Relaxed structures: C2/m NbSb2(20-1) on Pnma YAlO3(001)

3 cells of NbSb2(20-1) on 2 of YAlO3(001), with [1-32] along [110]; the film is strained by +0.7% and −3.2% in the plane and +1.1% along its normal. The learned potential PET-MAD placed the film on the substrate, for up to three pairs of terminations. DFT then relaxed up to 6 Å on each side of the interface, with the rest of the substrate held and the rest of the film rigid, and the same atoms of each slab alone.

The interface (28 Al, 18 Nb, 84 O, 36 Sb and 28 Y atoms), relaxed in r2SCAN+rVV10:
194
Lattice="5.3082 7.3587 0 -5.3082 7.3587 0 0 0 46.08" pbc="T T F"
O 1.718 3.551 6.777
O -3.591 7.488 6.779
O 1.717 7.488 6.779
O 1.718 10.91 6.777
O 0.017 5.519 7.319
O 0.017 12.878 7.319
Y -2.881 5.521 7.585
Y 2.428 5.521 7.585
Y -2.543 9.202 7.615
Y 2.765 9.202 7.615
Al 0.158 3.725 7.741
Al -5.151 7.313 7.742
Al 0.158 7.313 7.742
Al 0.158 11.084 7.741
O -0.21 1.84 7.812
O -0.21 9.199 7.812
O -1.521 3.954 8.704
O -1.52 7.083 8.706
O 3.788 7.083 8.706
O -1.521 11.312 8.704
O 1.081 3.957 9.295
O -4.226 7.078 9.294
O 1.082 7.078 9.294
O 1.081 11.316 9.295
O -2.796 9.198 9.827
O 2.512 9.198 9.827
Y -0.292 5.519 10.173
Y -0.292 12.878 10.173
Y 0.253 1.84 10.313
Al -2.644 3.677 10.259
Al -2.644 7.36 10.259
Al 2.664 7.36 10.259
Y 0.253 9.198 10.313
Al -2.644 11.036 10.259
O -2.518 5.518 10.684
O 2.791 5.518 10.684
O -1.103 3.342 11.331
O -1.103 7.696 11.331
O 4.205 7.696 11.331
O -1.103 10.7 11.331
O 1.565 3.35 11.801
O -3.743 7.687 11.802
O 1.565 7.687 11.802
O 1.565 10.709 11.801
O 0.111 5.519 12.416
O 0.111 12.878 12.416
Al 0 0 12.846
Al 0 3.679 12.846
Al 0 7.359 12.846
Y -2.378 9.198 12.785
Y 2.93 9.198 12.785
Al 0 11.038 12.846
Y -2.93 5.519 12.906
Y 2.378 5.519 12.906
O -0.111 1.84 13.275
O -0.111 9.198 13.275
O -1.556 4.001 13.912
O -1.556 7.037 13.912
O 3.752 7.037 13.912
O -1.556 11.36 13.912
O 1.098 4.001 14.363
O -4.21 7.037 14.363
O 1.098 7.037 14.363
O 1.098 11.36 14.363
O -2.765 9.198 15
O 2.543 9.198 15
Al -2.654 3.679 15.43
Al 2.654 3.679 15.43
Y -0.276 5.519 15.369
Al -2.654 7.359 15.43
Al 2.654 7.359 15.43
Y -0.276 12.878 15.369
Y 0.276 1.84 15.49
Y 0.276 9.198 15.49
O -2.543 5.519 15.859
O 2.765 5.519 15.859
O -1.098 3.357 16.496
O -1.098 7.681 16.496
O 4.21 7.681 16.496
O -1.098 10.716 16.496
O 1.556 3.357 16.947
O -3.752 7.681 16.947
O 1.556 7.681 16.947
O 1.556 10.716 16.947
O 0.111 5.519 17.584
O 0.111 12.878 17.584
Al 0 0 18.014
Al 0 3.679 18.014
Al 0 7.359 18.014
Y -2.378 9.198 17.953
Y 2.93 9.198 17.953
Al 0 11.038 18.014
Y -2.93 5.519 18.075
Y 2.378 5.519 18.075
O -0.111 1.84 18.443
O -0.111 9.198 18.443
O -1.579 7.035 19.027
O -1.579 11.365 19.031
O -1.563 3.999 19.07
O 3.744 7.039 19.068
O 1.103 7.043 19.538
O 1.102 11.354 19.539
O 1.1 3.974 19.561
O -4.208 7.066 19.558
O -2.753 9.2 20.181
O 2.522 9.2 20.206
Y -0.284 5.504 20.506
Y -0.286 12.898 20.505
Al -2.636 7.381 20.596
Al 2.656 7.365 20.605
Al -2.639 11.021 20.604
Al 2.655 11.034 20.606
Y 0.314 1.84 20.705
Y 0.261 9.197 20.652
O -2.565 5.52 20.998
O 2.744 5.523 21.008
O -1.021 7.525 21.47
O -1.025 10.875 21.476
O -1.063 3.422 21.613
O 4.249 7.623 21.604
O 1.583 7.651 22.205
O 1.588 10.747 22.209
O 1.636 3.349 22.263
O -3.682 7.69 22.254
O 0.213 5.512 22.838
O 0.207 12.883 22.838
Al -0.095 7.4 22.989
Al -0.088 10.997 22.977
Al -0.069 3.667 23.162
Y 2.455 5.459 23.192
Y -2.856 5.605 23.176
Al 5.224 7.374 23.174
O -0.206 9.202 23.329
Y 2.889 9.19 23.293
O -0.153 1.847 23.535
Y -2.527 9.175 23.721
O -1.698 3.945 24.126
O -1.474 7.104 24.112
O 3.605 7.123 24.104
O -1.448 11.304 24.146
Sb 1.183 3.807 25.983
Sb -4.13 7.146 26.002
Sb -2.287 3.745 26.181
Sb -0.717 7.154 26.248
Sb -0.728 11.054 26.159
Sb 2.991 7.136 26.261
Nb 1.187 9.168 26.97
Nb -0.542 1.783 27.094
Nb -2.439 9.151 27.186
Nb -0.579 4.81 28.11
Nb 2.912 4.815 28.091
Nb 1.164 12.192 28.055
Sb 1.156 6.934 28.719
Sb -2.388 6.86 28.787
Sb 4.732 6.879 28.78
Sb -0.6 10.115 29.134
Sb 2.93 10.084 29.122
Sb 1.162 2.754 29.187
Sb -0.607 4.624 31.129
Sb 2.932 4.624 31.129
Sb 1.163 11.982 31.129
Sb -2.374 7.761 31.447
Sb 1.165 7.761 31.447
Sb 4.703 7.761 31.447
Nb 1.161 2.527 32.091
Nb -0.608 9.886 32.091
Nb 2.931 9.886 32.091
Nb -2.375 5.493 33.262
Nb 1.164 5.493 33.262
Nb -0.606 12.852 33.262
Sb -4.144 7.616 33.91
Sb -0.606 7.616 33.91
Sb 2.933 7.616 33.91
Sb -0.607 3.396 34.226
Sb -2.377 10.755 34.226
Sb 1.162 10.755 34.226
Sb -2.377 5.327 36.2
Sb 1.162 5.327 36.2
Sb -0.607 12.686 36.2
Sb -4.144 8.488 36.596
Sb -0.605 8.488 36.596
Sb 2.934 8.488 36.596
Nb -0.607 3.241 37.159
Nb -2.376 10.6 37.159
Nb 1.163 10.6 37.159
Nb -4.148 6.188 38.25
Nb -0.61 6.188 38.25
Nb 2.929 6.188 38.25
Sb -0.604 0.945 39.112
Sb -2.373 8.304 39.112
Sb 1.166 8.304 39.112
Sb -2.382 4.174 39.361
Sb 1.157 4.174 39.361
Sb -0.612 11.533 39.361

The strained slab of C2/m NbSb2(20-1) alone (18 Nb and 36 Sb atoms), relaxed in r2SCAN+rVV10:
54
Lattice="5.3082 7.3587 0 -5.3082 7.3587 0 0 0 26.88" pbc="T T F"
Sb -2.397 3.962 6.83
Sb 1.142 3.962 6.83
Sb -0.627 11.321 6.83
Sb -4.166 7.17 6.929
Sb -0.627 7.17 6.929
Sb 2.912 7.17 6.929
Nb -0.627 1.916 7.795
Nb -2.397 9.274 7.795
Nb 1.142 9.274 7.795
Nb -0.627 4.859 8.943
Nb 2.912 4.859 8.943
Nb 1.143 12.217 8.944
Sb -2.396 6.982 9.463
Sb 1.143 6.983 9.463
Sb 4.681 6.982 9.463
Sb 1.142 2.772 9.901
Sb -0.627 10.13 9.901
Sb 2.912 10.13 9.901
Sb -0.627 4.676 11.893
Sb 2.912 4.676 11.893
Sb 1.143 12.034 11.893
Sb -2.394 7.813 12.21
Sb 1.145 7.813 12.21
Sb 4.683 7.812 12.21
Nb 1.141 2.579 12.854
Nb -0.628 9.938 12.854
Nb 2.911 9.938 12.854
Nb -2.395 5.545 14.026
Nb 1.144 5.545 14.026
Nb -0.625 12.904 14.026
Sb -4.164 7.668 14.674
Sb -0.625 7.668 14.674
Sb 2.913 7.668 14.674
Sb -0.627 3.448 14.989
Sb -2.397 10.807 14.989
Sb 1.142 10.807 14.989
Sb -2.397 5.379 16.964
Sb 1.142 5.379 16.964
Sb -0.627 12.738 16.964
Sb -4.164 8.54 17.359
Sb -0.625 8.54 17.359
Sb 2.914 8.54 17.359
Nb -0.627 3.293 17.922
Nb -2.396 10.652 17.922
Nb 1.143 10.652 17.922
Nb -4.168 6.24 19.013
Nb -0.629 6.24 19.013
Nb 2.909 6.24 19.013
Sb -0.624 0.997 19.875
Sb -2.393 8.356 19.875
Sb 1.146 8.356 19.875
Sb -2.401 4.226 20.125
Sb 1.137 4.226 20.125
Sb -0.632 11.585 20.125

The interface (28 Al, 18 Nb, 84 O, 36 Sb and 28 Y atoms), relaxed in r2SCAN+rVV10:
194
Lattice="5.3082 7.3587 0 -5.3082 7.3587 0 0 0 46.08" pbc="T T F"
O -1.916 7.465 6.691
O 3.392 7.465 6.691
O 1.704 3.605 6.779
O 1.704 10.964 6.779
O 0.145 5.619 7.291
O 0.145 12.978 7.291
Y -2.851 5.644 7.618
Y 2.457 5.644 7.618
Al -0.358 7.308 7.719
Al 4.95 7.308 7.719
Y -2.548 9.334 7.677
Y 2.76 9.334 7.677
Al 0.192 3.791 7.762
Al 0.192 11.15 7.762
O -0.114 1.831 7.885
O -0.114 9.19 7.885
O -1.508 3.99 8.648
O -1.508 11.349 8.648
O -1.44 6.945 9.073
O 3.868 6.945 9.073
O -4.115 7.127 9.105
O 1.193 7.127 9.105
O 1.087 3.94 9.345
O 1.087 11.298 9.345
O -2.738 9.215 9.905
O 2.57 9.215 9.905
Y 0.251 1.824 10.333
Al -2.646 3.687 10.346
Y -0.212 5.529 10.28
Y 0.251 9.183 10.333
Al -2.647 11.046 10.346
Y -0.212 12.888 10.28
Al -2.647 7.352 10.352
Al 2.661 7.352 10.352
O -2.558 5.495 10.794
O 2.75 5.495 10.794
O -1.076 3.365 11.373
O -1.076 10.724 11.373
O -1.124 7.72 11.472
O 4.185 7.72 11.472
O -3.788 7.678 11.817
O 1.52 7.678 11.817
O 1.568 3.343 11.88
O 1.568 10.701 11.88
O 0.111 5.519 12.498
O 0.111 12.878 12.498
Al 0 0 12.928
Al 0 3.679 12.928
Al 0 7.359 12.928
Y -2.378 9.198 12.867
Y 2.93 9.198 12.867
Al 0 11.038 12.928
Y -2.93 5.519 12.989
Y 2.378 5.519 12.989
O -0.111 1.84 13.357
O -0.111 9.198 13.357
O -1.556 4.001 13.994
O -1.556 7.037 13.994
O 3.752 7.037 13.994
O -1.556 11.36 13.994
O 1.098 4.001 14.446
O -4.21 7.037 14.446
O 1.098 7.037 14.446
O 1.098 11.36 14.446
O -2.765 9.198 15.082
O 2.543 9.198 15.082
Al -2.654 3.679 15.512
Al 2.654 3.679 15.512
Y -0.276 5.519 15.451
Al -2.654 7.359 15.512
Al 2.654 7.359 15.512
Y -0.276 12.878 15.451
Y 0.276 1.84 15.573
Y 0.276 9.198 15.573
O -2.543 5.519 15.941
O 2.765 5.519 15.941
O -1.098 3.357 16.578
O -1.098 7.681 16.578
O 4.21 7.681 16.578
O -1.098 10.716 16.578
O 1.556 3.357 17.03
O -3.752 7.681 17.03
O 1.556 7.681 17.03
O 1.556 10.716 17.03
O 0.111 5.519 17.666
O 0.111 12.878 17.666
Y -2.378 9.198 18.035
Y 2.93 9.198 18.035
Al 0 0 18.096
Al 0 3.679 18.096
Al 0 7.359 18.096
Al 0 11.038 18.096
Y -2.93 5.519 18.157
Y 2.378 5.519 18.157
O -0.111 1.84 18.525
O -0.111 9.198 18.525
O -1.582 11.384 19.089
O -1.565 3.977 19.152
O -1.541 7.024 19.16
O 3.766 7.065 19.204
O 1.104 3.974 19.618
O -4.189 7.053 19.585
O 1.103 11.35 19.61
O 1.094 7.031 19.652
O -2.68 9.206 20.239
O 2.494 9.181 20.317
Y -0.293 5.482 20.592
Y -0.251 12.888 20.634
Y 0.325 1.815 20.736
Al -2.623 7.35 20.662
Al 2.661 7.348 20.72
Al -2.607 11.045 20.658
Al 2.624 11.017 20.667
Y 0.203 9.151 20.782
O -2.585 5.478 21.077
O 2.777 5.527 21.107
O -0.961 10.858 21.503
O -1.112 3.333 21.71
O -1.09 7.453 21.762
O 4.208 7.652 21.906
O -3.712 7.742 22.059
O 1.57 3.378 22.203
O 1.646 7.639 22.341
O 1.59 10.755 22.351
O 0.142 5.45 22.808
O 0.182 12.925 22.901
Al -0.032 3.659 23.171
Al 0.063 7.392 23.199
Y 3.013 9.24 23.236
Al -0.142 10.999 23.163
Y -2.849 5.43 23.298
Y 2.407 5.507 23.327
Al -4.996 7.394 23.269
O -0.285 9.159 23.376
Y -2.589 9.253 23.507
O 0.05 1.844 23.623
O -1.713 11.248 23.926
O -1.528 3.873 24.278
O -3.56 7.128 24.501
O 0.281 6.83 24.858
Sb 0.174 11.91 26.089
Sb 1.905 4.471 26.179
Sb 1.953 8.911 26.214
Sb -1.623 4.613 26.333
Sb -1.6 8.945 26.352
Sb 0.027 1.427 26.45
Nb 0.201 6.792 26.821
Nb -3.418 6.745 26.87
Nb 3.672 6.654 27.084
Nb 0.154 3.743 28.286
Nb -1.594 11.096 28.27
Nb 1.912 11.094 28.29
Sb -3.355 8.952 28.802
Sb 0.175 8.958 28.817
Sb 3.645 8.965 28.851
Sb -1.628 5.877 29.141
Sb 1.92 5.818 29.2
Sb 0.174 13.2 29.178
Sb 0.166 3.928 31.22
Sb -1.604 11.287 31.22
Sb 1.935 11.287 31.22
Sb -3.371 8.15 31.538
Sb 0.168 8.15 31.538
Sb 3.706 8.15 31.538
Nb -1.605 6.025 32.182
Nb 1.934 6.025 32.182
Nb 0.164 13.383 32.182
Nb -1.603 3.059 33.353
Nb 1.936 3.059 33.353
Nb 0.167 10.417 33.353
Sb 0.167 0.936 34.001
Sb -1.602 8.295 34.001
Sb 1.936 8.295 34.001
Sb -3.374 5.155 34.317
Sb 0.165 5.155 34.317
Sb 3.704 5.155 34.317
Sb -1.604 3.224 36.291
Sb 1.934 3.224 36.291
Sb 0.165 10.583 36.291
Sb -5.141 7.422 36.687
Sb -1.602 7.422 36.687
Sb 1.937 7.422 36.687
Nb -3.373 5.311 37.25
Nb 0.166 5.311 37.25
Nb 3.705 5.311 37.25
Nb 0.163 2.364 38.341
Nb -1.607 9.723 38.341
Nb 1.932 9.723 38.341
Sb -3.37 7.607 39.203
Sb 0.169 7.607 39.203
Sb 3.707 7.607 39.203
Sb -1.609 4.377 39.452
Sb 1.93 4.377 39.452
Sb 0.16 11.736 39.452
